Relaxed point defects in Cs4SnTe2Se2 (Pnma)

Each is one defect in a periodic cell, named by the atoms that it adds and removes. Nearby atoms may have rearranged, and its site needn't be the most stable one. Unless it was free, the lattice is the bulk crystal's, which may come from another functional.

One interstitial Te atom (Cs32Se16Sn8Te17, charge -1, atomic moments summing to 0.5 μB), loosely relaxed in r2SCAN:
73
Lattice="0 11.2544 -9.4876 0 11.2544 9.4876 16.0124 0 0" pbc="T T T"
Se 6.546 11.939 -8.093
Cs 11.633 10.796 -7.957
Sn 13.457 14.117 -6.911
Cs 3.444 10.802 -6.275
Se 14.675 12.028 -6.164
Te 10.845 14.076 -5.905
Te 10.832 8.441 -5.048
Cs 14.865 8.439 -4.916
Cs 8.01 11.263 -4.849
Cs 1.146 14.142 -4.677
Cs 8.039 16.832 -4.704
Te 5.165 14.041 -4.569
Te 5.12 8.436 -3.686
Cs 12.534 5.133 -3.262
Se 1.339 6.327 -3.339
Se 1.34 10.549 -3.338
Cs 12.534 11.747 -3.261
Se 1.441 17.592 -3.318
Cs 12.486 16.42 -3.192
Sn 2.529 8.437 -2.62
Sn 10.585 8.443 -2.268
Sn 10.729 19.694 -1.967
Se 9.426 6.3 -1.604
Se 9.42 10.581 -1.601
Cs 4.463 5.152 -1.527
Cs 4.466 11.722 -1.525
Cs 4.491 16.376 -1.537
Te 13.205 8.439 -1.265
Se 9.461 17.59 -1.286
Te 13.417 19.693 -0.94
Te 13.235 2.826 -0.208
Cs 6.805 8.438 -0.219
Te 13.238 14.056 -0.216
Cs 0.029 0.008 0.002
Cs 9.143 2.814 -0.042
Cs 15.975 5.668 -0.001
Cs 15.978 11.217 0
Cs 9.142 14.067 -0.042
Cs 0.028 16.873 0.002
Cs 6.884 19.695 0.091
Te 2.792 8.435 0.162
Te 2.81 19.697 0.233
Te 2.746 2.832 1.131
Te 2.75 14.039 1.125
Se 6.583 4.881 1.411
Cs 11.518 6.088 1.399
Cs 11.516 10.794 1.398
Se 6.586 11.997 1.41
Se 6.547 16.196 1.393
Cs 11.634 17.341 1.532
Sn 5.372 2.8 2.125
Sn 5.375 14.078 2.121
Te 8.833 8.439 2.611
Sn 13.456 14.019 2.568
Cs 3.623 6.162 3.219
Cs 3.625 10.716 3.218
Cs 3.443 17.331 3.212
Se 14.601 4.984 3.325
Se 14.598 11.898 3.321
Se 14.674 16.105 3.321
Te 10.846 14.057 3.581
Cs 8.008 16.875 4.638
Te 10.917 8.445 4.653
Cs 14.927 8.442 4.731
Cs 8.04 11.307 4.785
Cs 1.146 13.989 4.805
Te 5.161 14.088 4.913
Te 5.226 8.444 5.957
Se 1.443 10.545 6.17
Cs 12.485 11.717 6.298
Sn 2.62 8.441 6.939
Cs 4.492 11.756 7.951
Se 9.462 10.545 8.201

One interstitial Cs atom (Cs33Se16Sn8Te16, charge +1), relaxed in r2SCAN:
73
Lattice="0 11.2544 -9.4876 0 11.2544 9.4876 16.0124 0 0" pbc="T T T"
Cs 0.005 11.22 -9.388
Se 6.641 11.964 -8.03
Cs 11.409 10.842 -7.929
Sn 13.382 14.155 -6.947
Cs 3.549 10.766 -6.225
Se 14.584 12.095 -6.131
Te 10.785 14.149 -5.905
Te 10.709 8.438 -4.985
Cs 14.795 8.441 -4.863
Cs 7.947 11.269 -4.734
Cs 1.126 14.171 -4.736
Te 5.191 14.097 -4.524
Te 5.123 8.439 -3.498
Se 1.324 6.33 -3.387
Se 1.325 10.544 -3.385
Cs 12.391 5.135 -3.265
Cs 12.391 11.741 -3.263
Cs 12.493 16.391 -3.262
Se 1.477 17.578 -3.245
Sn 2.472 8.436 -2.6
Sn 10.43 8.436 -2.219
Sn 10.602 19.695 -2.126
Cs 4.47 5.14 -1.518
Se 9.266 6.336 -1.451
Cs 4.47 11.738 -1.516
Cs 4.559 16.397 -1.483
Se 9.409 17.577 -1.457
Se 9.27 10.537 -1.449
Te 13.065 8.434 -1.251
Te 13.11 19.693 -0.854
Te 13.114 2.771 -0.233
Cs 0.139 5.107 -0.233
Cs 0.142 11.774 -0.229
Te 13.118 14.112 -0.235
Cs 9.089 2.801 -0.129
Cs 9.09 14.077 -0.129
Cs 6.756 8.439 0.103
Cs 0.005 16.914 0.099
Cs 6.91 19.696 0.093
Te 2.6 8.441 0.208
Te 2.862 19.698 0.248
Te 2.845 2.776 1.175
Te 2.845 14.106 1.176
Se 6.605 4.93 1.42
Se 6.606 11.952 1.42
Cs 11.313 6.095 1.468
Cs 11.318 10.781 1.469
Se 6.644 16.174 1.454
Cs 11.408 17.293 1.559
Cs 15.103 8.44 1.721
Sn 5.458 2.815 2.19
Sn 5.459 14.069 2.186
Sn 13.385 13.981 2.539
Se 14.577 5.074 3.152
Se 14.578 11.807 3.152
Cs 3.551 6.12 3.251
Cs 3.55 10.763 3.251
Cs 3.548 17.369 3.262
Se 14.583 16.042 3.357
Te 10.787 13.982 3.576
Te 10.948 8.44 4.579
Cs 8.011 5.661 4.734
Cs 8.012 11.219 4.733
Cs 7.946 16.868 4.75
Cs 1.126 13.965 4.752
Te 5.19 14.042 4.958
Cs 14.836 8.437 5.423
Te 5.249 8.445 5.919
Se 1.471 10.56 6.24
Cs 12.497 11.74 6.226
Sn 2.663 8.444 6.963
Se 9.41 10.557 8.031
Cs 4.556 11.741 8.004

One interstitial Sn atom (Cs32Se16Sn9Te16, charge +4), loosely relaxed in r2SCAN:
73
Lattice="0 11.2544 -9.4876 0 11.2544 9.4876 16.0124 0 0" pbc="T T T"
Cs 11.396 10.615 -8.028
Se 6.539 11.968 -8.038
Sn 5.612 14.065 -7.072
Sn 13.048 14.067 -6.797
Se 14.782 12.191 -6.277
Cs 3.553 10.649 -6.222
Te 10.558 14.068 -5.875
Te 10.851 8.447 -4.953
Cs 14.915 8.356 -4.821
Cs 7.92 11.024 -4.672
Te 5.335 14.066 -4.374
Cs 1.349 14.067 -3.947
Te 5.226 8.421 -3.567
Cs 12.452 5.16 -3.332
Se 1.438 6.35 -3.341
Se 1.391 10.553 -3.335
Se 1.396 17.581 -3.338
Cs 12.464 11.705 -3.131
Cs 12.462 16.43 -3.132
Sn 2.612 8.462 -2.6
Sn 10.533 8.421 -2.187
Sn 10.53 19.715 -2.187
Cs 4.465 5.152 -1.574
Se 9.382 6.293 -1.445
Se 9.375 10.526 -1.428
Cs 4.566 11.679 -1.426
Cs 4.573 16.454 -1.429
Se 9.375 17.609 -1.43
Te 13.141 8.468 -1.179
Te 13.14 19.669 -1.182
Cs 8.943 2.811 -0.327
Cs 15.929 6.212 -0.209
Te 13.225 14.065 -0.215
Cs 15.929 21.919 -0.21
Te 13.452 2.82 -0.091
Cs 9.122 14.068 -0.132
Cs 0.05 11.307 0.047
Cs 0.052 16.826 0.042
Cs 6.875 8.465 0.108
Cs 6.878 19.671 0.11
Te 2.883 8.499 0.178
Te 2.875 19.642 0.182
Te 2.867 14.066 1.137
Te 2.764 2.809 1.322
Se 6.537 4.909 1.446
Se 6.665 11.964 1.443
Se 6.663 16.172 1.446
Cs 11.396 6.265 1.46
Cs 11.503 10.808 1.508
Cs 11.504 17.33 1.506
Sn 15.973 2.81 1.655
Sn 5.48 14.067 2.17
Sn 13.455 14.07 2.571
Se 14.788 4.679 3.222
Cs 3.572 10.787 3.226
Cs 3.567 17.349 3.23
Cs 3.555 6.232 3.265
Se 14.625 11.966 3.315
Se 14.626 16.175 3.312
Te 10.823 14.066 3.538
Te 10.853 8.435 4.536
Cs 14.915 8.525 4.665
Cs 8.014 11.268 4.709
Cs 8.012 16.871 4.713
Cs 7.921 5.856 4.81
Cs 1.154 14.07 4.781
Te 5.214 14.067 4.944
Te 5.231 8.458 5.925
Se 1.441 10.527 6.145
Cs 12.45 11.725 6.157
Sn 2.616 8.418 6.89
Cs 4.465 11.73 7.917
Se 9.38 10.589 8.042

One interstitial Sn atom (Cs32Se16Sn9Te16, charge +2), loosely relaxed in r2SCAN:
73
Lattice="0 11.2544 -9.4876 0 11.2544 9.4876 16.0124 0 0" pbc="T T T"
Cs 11.345 10.673 -8.057
Se 6.637 11.957 -8.021
Sn 12.996 14.064 -6.853
Se 14.73 12.191 -6.387
Cs 3.585 10.706 -6.258
Te 10.581 14.065 -5.712
Te 10.857 8.466 -4.983
Cs 14.914 8.367 -4.831
Cs 7.929 11.104 -4.699
Te 5.334 14.069 -4.418
Cs 1.336 14.064 -4.206
Te 5.237 8.44 -3.576
Se 1.387 10.562 -3.353
Se 1.388 17.577 -3.351
Cs 12.423 5.146 -3.312
Se 1.45 6.361 -3.341
Cs 12.529 11.703 -3.172
Cs 12.532 16.428 -3.171
Sn 2.626 8.48 -2.613
Sn 10.537 8.442 -2.216
Sn 10.539 19.685 -2.216
Cs 4.502 5.152 -1.511
Se 9.357 6.332 -1.49
Cs 4.548 11.733 -1.463
Cs 4.547 16.403 -1.462
Se 9.404 10.556 -1.449
Se 9.404 17.572 -1.449
Te 13.142 8.46 -1.185
Te 13.144 19.671 -1.185
Cs 8.978 2.812 -0.232
Cs 15.927 6.191 -0.213
Te 13.227 14.065 -0.222
Cs 15.923 21.945 -0.221
Te 12.968 2.806 -0.136
Cs 9.125 14.068 -0.119
Cs 0.072 11.343 0.037
Cs 0.071 16.793 0.033
Cs 6.88 8.471 0.079
Cs 6.882 19.662 0.083
Te 2.876 8.515 0.171
Te 2.864 19.621 0.176
Te 2.843 14.068 1.146
Te 2.86 2.812 1.327
Sn 15.882 2.809 1.401
Cs 11.348 6.201 1.432
Se 6.64 11.965 1.427
Se 6.639 16.17 1.429
Se 6.639 4.926 1.465
Cs 11.508 10.799 1.495
Cs 11.507 17.334 1.493
Sn 5.456 14.067 2.173
Sn 5.569 2.816 2.323
Sn 13.433 14.068 2.569
Se 14.727 4.687 3.092
Cs 3.586 6.175 3.231
Cs 3.575 10.78 3.23
Cs 3.57 17.355 3.231
Se 14.613 11.964 3.318
Se 14.616 16.172 3.312
Te 10.807 14.067 3.54
Te 10.857 8.412 4.504
Cs 14.913 8.512 4.658
Cs 8.009 11.27 4.691
Cs 8.01 16.86 4.693
Cs 7.927 5.777 4.788
Cs 1.157 14.068 4.778
Te 5.207 14.07 4.957
Te 5.239 8.443 5.913
Se 1.451 10.517 6.142
Cs 12.42 11.731 6.172
Sn 2.629 8.402 6.879
Se 9.356 10.542 7.995
Cs 4.502 11.727 7.977

One interstitial Sn atom (Cs32Se16Sn9Te16, charge +3, atomic moments summing to 0.6 μB), loosely relaxed in r2SCAN:
73
Lattice="0 11.2544 -9.4876 0 11.2544 9.4876 16.0124 0 0" pbc="T T T"
Cs 11.398 10.62 -8.034
Se 6.562 11.969 -8.032
Sn 5.619 14.066 -7.071
Sn 13.047 14.067 -6.793
Se 14.778 12.192 -6.272
Cs 3.552 10.659 -6.222
Te 10.557 14.068 -5.862
Te 10.852 8.446 -4.96
Cs 14.912 8.35 -4.819
Cs 7.914 11.02 -4.668
Te 5.34 14.067 -4.367
Cs 1.344 14.067 -3.941
Te 5.225 8.423 -3.57
Cs 12.446 5.154 -3.339
Se 1.438 6.351 -3.339
Se 1.385 10.55 -3.336
Se 1.389 17.585 -3.338
Cs 12.473 11.706 -3.13
Cs 12.471 16.429 -3.129
Sn 2.616 8.462 -2.597
Sn 10.541 8.425 -2.191
Sn 10.539 19.71 -2.189
Cs 4.478 5.15 -1.569
Se 9.384 6.3 -1.449
Se 9.382 10.529 -1.433
Cs 4.562 11.691 -1.416
Cs 4.566 16.444 -1.418
Se 9.38 17.605 -1.434
Te 13.147 8.457 -1.173
Te 13.147 19.68 -1.175
Cs 8.954 2.811 -0.327
Cs 15.928 6.198 -0.211
Te 13.239 14.065 -0.227
Cs 15.928 21.935 -0.216
Te 13.382 2.818 -0.089
Cs 9.131 14.07 -0.097
Cs 6.874 8.473 0.097
Cs 0.062 11.324 0.055
Cs 0.065 16.811 0.051
Cs 6.875 19.663 0.099
Te 2.872 8.486 0.184
Te 2.87 19.65 0.185
Te 2.855 14.065 1.129
Te 2.793 2.81 1.333
Se 6.659 11.963 1.442
Se 6.657 16.174 1.444
Se 6.56 4.908 1.455
Cs 11.398 6.259 1.455
Cs 11.496 10.815 1.507
Cs 11.495 17.323 1.506
Sn 15.972 2.812 1.639
Sn 5.468 14.067 2.166
Sn 13.441 14.069 2.568
Se 14.781 4.682 3.223
Cs 3.569 10.797 3.224
Cs 3.565 17.339 3.224
Cs 3.554 6.222 3.265
Se 14.619 11.964 3.312
Se 14.619 16.174 3.31
Te 10.818 14.067 3.555
Te 10.854 8.434 4.53
Cs 14.912 8.532 4.67
Cs 8.015 11.289 4.701
Cs 1.163 14.068 4.747
Cs 8.014 16.849 4.704
Cs 7.915 5.86 4.815
Te 5.209 14.069 4.95
Te 5.229 8.456 5.916
Se 1.441 10.527 6.146
Cs 12.445 11.73 6.148
Sn 2.62 8.417 6.89
Cs 4.478 11.731 7.921
Se 9.382 10.582 8.038

One interstitial Sn atom (Cs32Se16Sn9Te16, charge +1, atomic moments summing to 0.6 μB), relaxed in r2SCAN:
73
Lattice="0 11.2544 -9.4876 0 11.2544 9.4876 16.0124 0 0" pbc="T T T"
Cs 11.429 10.735 -8.041
Se 6.641 11.942 -8.032
Sn 12.896 14.066 -6.747
Se 14.809 12.143 -6.402
Cs 3.553 10.749 -6.249
Te 10.306 14.067 -5.567
Te 10.85 8.461 -4.99
Cs 14.925 8.428 -4.849
Cs 7.911 11.15 -4.702
Te 5.273 14.068 -4.446
Cs 1.281 14.068 -4.288
Te 5.242 8.434 -3.568
Se 1.447 6.368 -3.365
Cs 12.447 5.138 -3.309
Se 1.413 10.558 -3.316
Se 1.415 17.578 -3.317
Cs 12.476 11.733 -3.236
Cs 12.474 16.4 -3.24
Sn 2.635 8.466 -2.594
Sn 10.551 8.439 -2.217
Sn 10.553 19.688 -2.215
Cs 4.486 5.133 -1.484
Se 9.392 6.323 -1.476
Cs 4.557 11.733 -1.478
Cs 4.558 16.403 -1.477
Se 9.396 10.538 -1.438
Se 9.394 17.592 -1.437
Te 13.161 8.489 -1.204
Te 13.163 19.647 -1.202
Te 13.068 2.81 -0.198
Cs 15.92 6.135 -0.223
Cs 9.129 14.065 -0.174
Te 13.238 14.062 -0.245
Cs 15.916 21.997 -0.222
Cs 9.066 2.812 -0.067
Cs 0.064 11.32 0.023
Cs 0.061 16.816 0.018
Cs 6.891 8.436 0.094
Cs 6.891 19.699 0.094
Te 2.873 8.491 0.19
Te 2.87 19.646 0.191
Te 2.847 14.069 1.155
Te 2.856 2.812 1.294
Sn 15.766 2.813 1.4
Cs 11.431 6.143 1.446
Se 6.65 11.966 1.43
Se 6.651 16.168 1.43
Se 6.642 4.936 1.457
Cs 11.511 10.787 1.489
Cs 11.51 17.346 1.486
Sn 5.464 14.067 2.175
Sn 5.534 2.811 2.27
Sn 13.441 14.063 2.544
Se 14.807 4.736 3.085
Cs 3.556 6.131 3.239
Cs 3.583 10.771 3.229
Cs 3.583 17.364 3.228
Se 14.622 11.96 3.296
Se 14.621 16.17 3.292
Te 10.812 14.065 3.505
Te 10.846 8.416 4.499
Cs 14.925 8.452 4.636
Cs 8.017 11.268 4.714
Cs 8.018 16.867 4.716
Cs 7.912 5.727 4.786
Cs 1.147 14.069 4.792
Te 5.207 14.069 4.957
Te 5.245 8.447 5.92
Se 1.446 10.511 6.124
Cs 12.445 11.741 6.179
Sn 2.637 8.415 6.894
Se 9.393 10.551 8.01
Cs 4.484 11.748 8.004

Se in place of one Cs atom (Cs31Se17Sn8Te16, charge +1), loosely relaxed in r2SCAN:
72
Lattice="0 11.2544 -9.4876 0 11.2544 9.4876 16.0124 0 0" pbc="T T T"
Cs 11.514 10.808 -8.05
Se 6.595 11.944 -8
Cs 3.504 10.555 -6.159
Se 15.4 12.542 -6.181
Se 1.551 13.533 -5.895
Te 11.215 14.016 -5.89
Te 10.877 8.49 -4.983
Cs 14.938 8.225 -4.756
Cs 7.912 11.109 -4.651
Te 4.771 13.996 -4.541
Te 5.225 8.385 -3.489
Se 1.501 6.205 -3.317
Se 1.338 10.409 -3.296
Cs 12.422 5.097 -3.245
Cs 12.767 11.701 -3.186
Cs 12.734 16.495 -3.239
Se 1.195 17.697 -3.187
Sn 2.578 8.359 -2.54
Sn 10.605 8.454 -2.199
Sn 10.56 19.719 -2.156
Cs 4.547 5.149 -1.55
Se 9.387 6.355 -1.46
Se 9.465 10.578 -1.459
Cs 4.326 11.719 -1.452
Cs 4.266 16.337 -1.489
Se 9.438 17.568 -1.472
Te 13.204 8.416 -1.175
Te 13.175 19.763 -1.146
Te 13.378 2.785 -0.225
Cs 15.937 5.791 -0.17
Te 13.173 14.078 -0.195
Cs 9.139 14.068 -0.08
Cs 15.975 22.304 -0.109
Cs 9.16 2.86 0.004
Cs 0.033 11.292 0.022
Cs 6.852 19.572 0.035
Cs 6.878 8.492 0.094
Cs 0.01 16.816 0.074
Te 2.833 8.358 0.235
Te 2.826 19.713 0.241
Te 2.633 2.645 1.241
Te 2.774 14.031 1.252
Se 6.589 11.945 1.405
Se 6.563 16.148 1.384
Se 6.436 4.856 1.51
Cs 11.47 6.226 1.519
Cs 11.525 10.78 1.499
Cs 11.524 17.367 1.484
Sn 5.414 14.042 2.177
Sn 5.408 2.73 2.293
Sn 13.717 3.182 2.485
Sn 13.386 14.074 2.581
Se 14.722 5.346 3.153
Cs 3.549 10.712 3.244
Cs 3.566 17.347 3.234
Cs 2.985 5.946 3.339
Se 14.571 11.973 3.316
Se 14.57 16.165 3.352
Te 10.764 14.077 3.574
Te 10.782 8.474 4.555
Cs 14.868 8.625 4.699
Cs 8.01 11.278 4.718
Cs 8.03 16.877 4.68
Cs 7.85 5.755 4.825
Cs 1.125 14.043 4.82
Te 5.245 14.062 4.97
Te 5.107 8.331 5.887
Se 1.479 10.651 6.213
Cs 12.427 11.782 6.226
Sn 2.516 8.462 6.953
Cs 4.617 11.616 7.918
Se 9.339 10.556 8.097

Se in place of one Cs atom (Cs31Se17Sn8Te16, charge +3), relaxed in r2SCAN:
72
Lattice="0 11.2544 -9.4876 0 11.2544 9.4876 16.0124 0 0" pbc="T T T"
Cs 12.147 10.39 -8.201
Se 6.366 12.044 -8.056
Se 15.431 11.658 -6.899
Te 11.507 13.701 -6.538
Cs 3.373 10.935 -6.165
Te 10.886 8.397 -5.014
Cs 15.001 8.313 -4.948
Cs 7.961 11.137 -4.828
Cs 1.251 14.06 -4.36
Te 5.245 14.16 -4.411
Te 5.189 8.538 -3.55
Cs 12.551 16.177 -3.484
Cs 12.625 11.586 -3.361
Se 1.496 6.378 -3.291
Se 1.324 10.571 -3.255
Cs 12.495 4.998 -3.247
Se 1.028 17.786 -3.166
Sn 2.595 8.516 -2.524
Sn 10.627 19.534 -2.311
Sn 10.631 8.361 -2.233
Sn 1.903 19.901 -2.148
Se 9.489 10.516 -1.563
Se 9.342 17.513 -1.529
Te 13.279 19.391 -1.49
Cs 4.555 5.238 -1.434
Se 9.464 6.265 -1.438
Cs 4.485 11.808 -1.428
Cs 4.366 16.507 -1.442
Te 13.256 8.359 -1.24
Te 14.531 2.369 -0.644
Te 13.102 13.967 -0.265
Cs 8.964 2.682 -0.147
Cs 0.155 5.898 -0.058
Cs 9.036 14.014 -0.09
Se 0.043 0.023 -0.001
Cs 16.009 11.257 0
Cs 15.846 16.63 0.044
Cs 6.972 8.485 0.086
Cs 7.052 19.817 0.153
Te 2.905 8.548 0.26
Te 1.516 20.157 0.631
Te 2.76 14.162 1.22
Cs 11.667 6.003 1.436
Cs 11.526 10.702 1.422
Se 6.558 16.238 1.436
Cs 11.43 17.265 1.417
Te 2.723 3.098 1.473
Se 6.653 4.986 1.506
Se 6.518 11.985 1.556
Sn 14.14 2.616 2.135
Sn 5.381 14.144 2.223
Sn 5.379 2.962 2.294
Sn 13.408 13.995 2.519
Se 15.004 4.736 3.157
Cs 3.522 17.511 3.237
Se 14.682 11.944 3.255
Se 14.504 16.139 3.275
Cs 3.374 10.928 3.36
Cs 3.443 6.313 3.463
Te 10.815 13.966 3.547
Te 10.752 8.345 4.393
Cs 14.76 8.452 4.361
Cs 7.999 5.63 4.731
Cs 8.01 16.879 4.743
Cs 8.046 11.361 4.823
Cs 1.004 14.209 4.935
Te 5.119 14.115 5.003
Cs 12.638 11.572 6.174
Te 4.533 8.825 6.518
Se 0.614 10.859 6.885
Se 9.65 10.451 8.058
Cs 3.909 12.108 8.175

Se in place of one Cs atom (Cs31Se17Sn8Te16, charge -1), loosely relaxed in r2SCAN:
72
Lattice="0 11.2544 -9.4876 0 11.2544 9.4876 16.0124 0 0" pbc="T T T"
Cs 0.241 11.286 -9.342
Se 6.796 12.033 -8.052
Cs 11.522 10.879 -7.965
Cs 3.703 10.9 -6.264
Te 10.825 14.196 -5.954
Se 14.922 12.604 -5.682
Cs 1.638 15.048 -5.189
Te 10.811 8.42 -5.033
Cs 14.908 8.379 -4.764
Cs 8.001 11.234 -4.742
Te 5.429 14.099 -4.563
Te 5.317 8.425 -3.686
Se 1.484 10.463 -3.54
Se 14.937 13.537 -3.499
Se 1.505 6.262 -3.405
Cs 12.124 11.706 -3.307
Cs 12.655 16.471 -3.281
Cs 12.516 5.03 -3.196
Se 1.416 17.845 -3.209
Sn 2.668 8.411 -2.721
Sn 10.538 8.354 -2.237
Sn 10.662 19.76 -2.159
Se 9.354 6.234 -1.566
Cs 4.452 11.751 -1.612
Cs 4.473 16.449 -1.61
Cs 4.665 5.208 -1.528
Se 9.47 17.649 -1.465
Se 9.315 10.406 -1.399
Te 13.147 8.368 -1.23
Te 13.267 19.798 -1.098
Cs 0 11.406 -0.377
Te 13.188 14.089 -0.253
Cs 9.157 14.059 -0.155
Te 13.37 2.677 -0.104
Cs 9.288 2.81 -0.144
Cs 0.173 5.657 -0.042
Te 2.845 8.479 0.047
Cs 0.069 16.823 -0.042
Cs 6.785 8.374 0.068
Cs 6.943 19.736 0.094
Te 2.932 19.778 0.277
Te 3.054 2.822 0.966
Te 2.85 14.047 1.11
Se 6.879 4.94 1.344
Se 6.639 11.922 1.348
Se 6.64 16.137 1.298
Cs 11.252 6.229 1.485
Cs 11.604 10.763 1.452
Cs 11.574 17.344 1.453
Sn 5.605 2.924 2.138
Sn 5.466 14.034 2.087
Sn 13.447 14.072 2.518
Sn 13.436 3.167 2.634
Se 14.44 5.404 3.088
Cs 3.548 10.607 3.185
Se 14.672 11.971 3.198
Cs 3.608 17.371 3.172
Se 14.618 16.172 3.307
Te 10.836 14.036 3.569
Te 10.908 8.536 4.552
Cs 8.028 16.864 4.6
Cs 7.907 5.818 4.706
Cs 15.012 8.622 4.692
Cs 8.05 11.261 4.693
Cs 1.233 14.067 4.708
Te 5.282 14.076 4.867
Te 5.3 8.538 5.98
Cs 12.612 11.78 6.225
Se 1.544 10.767 6.301
Sn 2.7 8.613 6.977
Cs 4.777 11.811 7.949
Se 9.476 10.618 8.059

Se in place of one Cs atom (Cs31Se17Sn8Te16, charge -3), loosely relaxed in r2SCAN:
72
Lattice="0 11.2544 -9.4876 0 11.2544 9.4876 16.0124 0 0" pbc="T T T"
Cs 0.29 11.095 -8.982
Se 6.683 11.88 -7.994
Cs 11.379 10.811 -7.905
Sn 5.375 13.9 -7.076
Sn 13.29 14.037 -6.699
Se 14.433 11.9 -5.988
Te 10.699 14.069 -5.629
Te 10.838 8.408 -4.864
Cs 1.426 13.765 -4.838
Cs 8.007 5.621 -4.655
Cs 14.904 8.537 -4.708
Cs 7.795 11.067 -4.713
Cs 8.009 16.889 -4.715
Te 5.558 14.071 -4.173
Se 1.359 6.425 -3.367
Te 5.257 8.287 -3.381
Se 1.425 17.321 -3.353
Se 1.479 10.579 -3.207
Cs 12.61 5.054 -3.13
Cs 12.354 11.711 -3.105
Cs 12.489 16.417 -3.139
Sn 2.606 8.435 -2.52
Sn 10.588 8.386 -2.08
Sn 10.684 19.787 -2.147
Cs 4.595 11.632 -1.471
Cs 4.596 16.368 -1.456
Se 1.143 2.559 -1.431
Cs 4.143 4.877 -1.446
Se 9.472 6.237 -1.393
Se 9.464 17.696 -1.368
Se 9.332 10.43 -1.298
Te 13.286 19.719 -1.097
Te 13.194 8.425 -1.048
Cs 9.117 14.113 -0.191
Te 13.198 14.068 -0.192
Cs 8.976 2.791 0.002
Cs 15.975 5.419 0.018
Cs 0.055 11.22 0.012
Cs 0.071 16.785 -0.031
Cs 6.819 19.833 0.023
Te 12.875 2.821 0.06
Te 2.845 19.52 0.101
Cs 6.82 8.187 0.191
Te 2.745 8.363 0.287
Te 2.829 2.691 1.078
Te 2.936 14.063 1.156
Se 6.563 4.831 1.537
Se 6.734 11.971 1.461
Se 6.704 16.204 1.492
Cs 11.464 6.047 1.608
Cs 11.514 10.804 1.616
Cs 11.545 17.423 1.551
Sn 5.533 14.074 2.203
Sn 13.452 14.103 2.592
Cs 3.55 5.916 3.214
Cs 3.6 10.744 3.25
Se 14.668 11.994 3.253
Se 14.618 16.233 3.294
Cs 3.612 17.539 3.268
Se 14.619 4.807 3.481
Te 10.856 14.116 3.604
Cs 14.857 8.237 4.602
Te 10.88 8.416 4.562
Cs 1.299 14.194 4.69
Cs 8.183 11.311 4.798
Te 5.314 14.031 4.97
Te 5.221 8.346 5.832
Se 1.362 10.248 6.02
Cs 14.117 11.933 6.745
Sn 2.591 8.209 6.818
Cs 4.158 11.732 8.023
Se 9.474 10.603 8.065

Se in place of one Cs atom (Cs31Se17Sn8Te16, charge +2, atomic moments summing to 0.6 μB), relaxed in r2SCAN:
72
Lattice="0 11.2544 -9.4876 0 11.2544 9.4876 16.0124 0 0" pbc="T T T"
Cs 12.132 10.379 -8.201
Se 6.382 12.038 -8.064
Se 15.419 11.663 -6.89
Te 11.471 13.691 -6.533
Cs 3.389 10.94 -6.159
Te 10.874 8.403 -5.024
Cs 14.991 8.31 -4.923
Cs 7.972 11.134 -4.824
Cs 1.262 14.07 -4.387
Te 5.266 14.17 -4.415
Te 5.195 8.55 -3.566
Cs 12.523 16.168 -3.481
Cs 12.632 11.58 -3.368
Cs 12.496 5 -3.255
Se 1.495 6.38 -3.288
Se 1.329 10.572 -3.259
Se 1.068 17.782 -3.171
Sn 2.608 8.516 -2.528
Sn 10.62 19.539 -2.301
Sn 10.636 8.369 -2.237
Sn 1.94 19.902 -2.162
Se 9.497 10.527 -1.562
Se 9.315 17.521 -1.529
Te 13.262 19.367 -1.48
Cs 4.564 5.253 -1.443
Se 9.465 6.269 -1.437
Cs 4.487 11.815 -1.42
Cs 4.379 16.504 -1.44
Te 13.253 8.346 -1.229
Te 14.498 2.361 -0.634
Te 13.102 13.965 -0.268
Cs 8.973 2.674 -0.157
Cs 0.149 5.901 -0.054
Cs 9.04 14.002 -0.065
Se 0.048 0.024 0.001
Cs 16.01 11.257 0.003
Cs 15.845 16.633 0.037
Cs 6.972 8.503 0.065
Cs 7.044 19.825 0.158
Te 2.905 8.547 0.263
Te 1.542 20.154 0.621
Te 2.761 14.166 1.209
Cs 11.65 6.013 1.433
Cs 11.524 10.699 1.416
Se 6.553 16.236 1.433
Cs 11.428 17.254 1.421
Te 2.738 3.114 1.466
Se 6.676 4.979 1.503
Se 6.51 11.979 1.556
Sn 14.104 2.612 2.149
Sn 5.375 14.138 2.226
Sn 5.39 2.956 2.285
Sn 13.399 13.995 2.523
Se 14.968 4.735 3.164
Cs 3.516 17.509 3.24
Se 14.677 11.941 3.262
Se 14.508 16.137 3.273
Cs 3.365 10.935 3.366
Cs 3.473 6.327 3.46
Te 10.813 13.955 3.564
Te 10.731 8.341 4.394
Cs 14.742 8.441 4.405
Cs 7.995 5.635 4.732
Cs 8.011 16.875 4.742
Cs 8.035 11.368 4.82
Cs 1.013 14.21 4.91
Te 5.135 14.106 5.012
Cs 12.622 11.564 6.168
Te 4.571 8.824 6.514
Se 0.631 10.854 6.879
Se 9.63 10.456 8.062
Cs 3.923 12.12 8.167
